Relaxed structures from a DFT study of interstitial H in amorphous In-Ga-Zn oxide (In:Ga:Zn = 4:2:3)

They can include metastable forms and reference structures, such as a clean host or a free molecule. Learned potentials proposed many of the starting structures, and made any amorphous part.

A periodic cell (Ga16HIn32O96Zn24, charge -1), relaxed in HSE06:
169
Lattice="12.9054 0 0 0 12.9054 0 0 0 12.9054" pbc="T T T"
Zn 9.178 3.601 0.02
O 11.732 11.944 0.034
O 9.513 1.589 0.085
O 11.153 4.065 0.124
Ga 11.375 5.896 0.144
O 11.196 8.882 0.069
O 8.635 10.442 0.267
O 0.24 6.559 0.469
O 2.53 4.285 0.61
In 9.065 8.303 0.688
In 6.455 10.32 0.682
O 6.655 0.972 0.834
In 0.298 8.74 0.803
In 11.334 0.924 0.864
O 5.175 6.218 0.943
O 0.532 1.289 1.055
O 7.015 8.289 1.055
Zn 6.225 2.87 1.161
O 9.971 6.489 1.168
O 3.373 1.818 1.262
In 10.651 10.674 1.29
O 4.422 11.709 1.332
Ga 3.032 0.015 1.357
O 2.313 8.998 1.381
Zn 8.371 0.532 1.511
Zn 1.572 2.884 1.498
O 7.965 3.728 1.528
Zn 3.882 5.036 1.904
O 9.993 12.5 2.059
O 12.568 10.205 2.172
In 6.338 6.959 2.498
O 9.648 9.21 2.545
O 6.962 11.177 2.528
O 5.208 3.769 2.591
Zn 0.812 6.092 2.63
O 12.002 5.327 2.75
O 2.713 6.183 2.948
Ga 5.382 12.027 2.871
O 11.503 1.711 3.04
Zn 4.109 2.184 3.11
Zn 2.482 8.303 3.137
O 2.335 12.822 3.108
Ga 8.424 3.188 3.159
In 10.124 6.182 3.26
O 5.412 0.823 3.446
O 8.486 1.34 3.423
O 1.125 3.076 3.367
In 0.563 0.965 3.478
O 8.09 6.412 3.472
O 0.557 7.838 3.573
In 8.136 9.87 3.751
In 11.937 3.607 3.859
O 6.335 8.6 3.923
Ga 12.842 10.425 3.924
In 10.205 0.188 4.045
O 9.826 4.083 3.974
O 4.485 11.069 4.194
O 12.275 12.189 4.241
O 5.458 5.956 4.378
Zn 6.875 1.256 4.637
O 7.224 3.29 4.618
Ga 2.898 11.918 4.642
Ga 5.486 4.099 4.698
O 3.845 3.164 4.77
Zn 3.539 6.345 4.789
O 3.331 8.316 4.913
O 9.06 11.467 4.919
O 1.524 10.66 4.96
Ga 12.466 7.726 5.1
O 11.827 9.466 5.12
O 11.001 6.626 5.2
In 7.24 7.116 5.275
H 5.609 12.262 5.333
In 5.069 9.438 5.424
O 0.991 1.326 5.531
In 1.914 3.428 5.503
O 8.606 8.719 5.545
Zn 8.84 3.984 5.726
O 12.817 4.069 5.682
O 6.209 12.76 5.905
O 10.81 0.772 5.952
O 2.577 5.412 6.147
O 3.38 12.815 6.109
In 10.084 10.037 6.237
In 12.56 12.642 6.328
O 8.336 5.691 6.431
In 2.12 9.298 6.502
Zn 7.946 12.214 6.539
O 5.804 4.027 6.638
O 0.711 7.723 6.626
O 8.141 1.262 6.859
O 10.119 3.326 6.985
In 9.956 6.735 7.072
O 6.25 7.485 7.087
O 3.895 10.079 7.067
Zn 2.269 1.039 7.213
Ga 9.888 1.555 7.314
O 11.508 11.111 7.434
Zn 4.487 11.91 7.407
In 12.002 3.948 7.544
Ga 1.738 6.335 7.475
Zn 6.931 2.547 7.551
In 6.886 9.594 7.63
O 2.533 2.97 7.68
O 10.587 8.503 7.65
O 8.67 10.879 7.724
Zn 4.334 3.604 7.875
In 6.692 5.608 7.942
O 0.747 12.894 8.012
O 0.634 5.23 8.456
In 12.232 9.319 8.493
O 1.319 9.872 8.469
O 10.897 5.533 8.58
O 2.822 7.184 8.705
O 3.245 0.253 8.831
O 5.473 2.175 8.827
O 7.787 3.895 8.805
O 10.492 0.784 8.866
Zn 10.185 11.606 8.891
O 12.669 2.676 9.017
O 5.617 11.926 9.014
O 5.198 4.867 9.214
O 8.193 6.658 9.156
Zn 12.427 0.796 9.403
In 1.951 11.689 9.381
Ga 4.867 0.613 9.57
In 1.592 3.398 9.581
Ga 12.298 6.01 9.806
O 0.009 7.724 9.825
O 6.85 9.417 9.791
In 9.254 5.013 9.984
Zn 3.949 6.09 9.984
In 1.995 8.541 10.156
O 11.189 10.023 10.156
In 6.501 3.353 10.401
Ga 7.356 7.707 10.414
Zn 5.221 10.564 10.449
O 10.183 3.242 10.543
O 3.235 10.348 10.474
O 9.386 12.097 10.572
O 0.457 12.398 10.628
O 2.943 4.454 10.742
In 9.526 1.22 10.845
O 7.447 1.512 10.867
O 0.144 4.666 10.998
O 5.912 6.867 11.15
Zn 10.831 8.334 11.095
In 8.325 10.526 11.116
O 10.915 6.324 11.202
O 1.862 2.012 11.288
O 4.731 1.005 11.37
Ga 11.792 3.325 11.432
O 8.777 8.393 11.398
O 2.974 7.165 11.521
Zn 12.348 10.891 11.482
O 12.033 1.529 11.652
O 7.967 4.63 11.654
O 6.506 11.551 11.785
O 1.008 9.584 11.864
Ga 6.399 0.494 12.013
Ga 0.867 0.641 12.103
In 3.586 2.762 12.145
In 1.737 5.6 12.147
O 5.492 3.597 12.294
Zn 6.364 5.422 12.45
Zn 4.68 7.642 12.527
O 4.831 9.53 12.5
In 2.896 10.321 12.714
O 2.124 12.273 12.838
